Relaxed structures from a DFT study of gaseous YCl3(AsH3); name: (arsine)trichloroyttrium

They can include metastable forms and fragments. An ion may have rearranged or come apart. Learned potentials proposed many of the starting structures.

The neutral form of YCl3(AsH3) (1 As, 3 Cl, 3 H and 1 Y atoms, singlet), relaxed in ωB97X-D3(BJ):
8
pbc="F F F"
Y 1.187 0.043 -1.206
Cl 1.189 -2.391 -1.496
Cl -0.237 1.443 -2.626
Cl 2.766 1.094 0.346
As -0.848 -0.039 0.857
H -1.277 1.258 1.473
H -2.202 -0.598 0.536
H -0.578 -0.809 2.115

The cation of YCl3(AsH3) (1 As, 3 Cl, 3 H and 1 Y atoms, charge +1, doublet), relaxed in ωB97X-D3(BJ):
8
pbc="F F F"
Y 1.5 0.11 -1.53
Cl 0.726 -2.13 -1.006
Cl -0.559 1.309 -2.003
Cl 2.165 0.984 0.637
As -0.668 -0.046 0.68
H -1.018 1.304 1.213
H -1.931 -0.658 0.172
H -0.214 -0.873 1.837

The anion of YCl3(AsH3) (1 As, 3 Cl, 3 H and 1 Y atoms, charge -1, doublet), relaxed in ωB97X-D3(BJ):
8
pbc="F F F"
Y 1.488 0.462 -0.24
Cl 1.634 -2.03 -0.662
Cl 0.229 1.873 -1.923
Cl 3.775 1.427 0.191
As -1.227 -0.289 0.478
H -2.182 0.765 0.986
H -2.269 -0.951 -0.445
H -1.448 -1.257 1.614

The neutral form of YCl2(AsH3) (1 As, 2 Cl, 3 H and 1 Y atoms, doublet), relaxed in ωB97X-D3(BJ):
7
pbc="F F F"
Y 1.161 0.223 -1.718
Cl -0.336 2.144 -2.038
Cl 2.935 -0.186 -0.066
As -0.631 -0.472 0.508
H -0.395 -1.68 1.367
H -2.12 -0.597 0.357
H -0.614 0.569 1.59

The cation of YCl2(AsH3) (1 As, 2 Cl, 3 H and 1 Y atoms, charge +1, singlet), relaxed in ωB97X-D3(BJ):
7
pbc="F F F"
Y 1.116 0.079 -1.606
Cl 0.045 2.142 -2.05
Cl 2.938 0.143 -0.096
As -0.725 -0.545 0.528
H -0.555 -1.777 1.359
H -2.202 -0.56 0.293
H -0.616 0.519 1.573

The anion of YCl2(AsH3) (1 As, 2 Cl, 3 H and 1 Y atoms, charge -1, singlet), relaxed in ωB97X-D3(BJ):
7
pbc="F F F"
Y 1.682 1.006 -1.899
Cl -0.49 2.142 -1.411
Cl 2.976 -0.974 -1.116
As -0.533 -0.22 1.259
H -1.086 -1.377 2.092
H -0.65 -0.997 -0.033
H -1.9 0.418 1.107
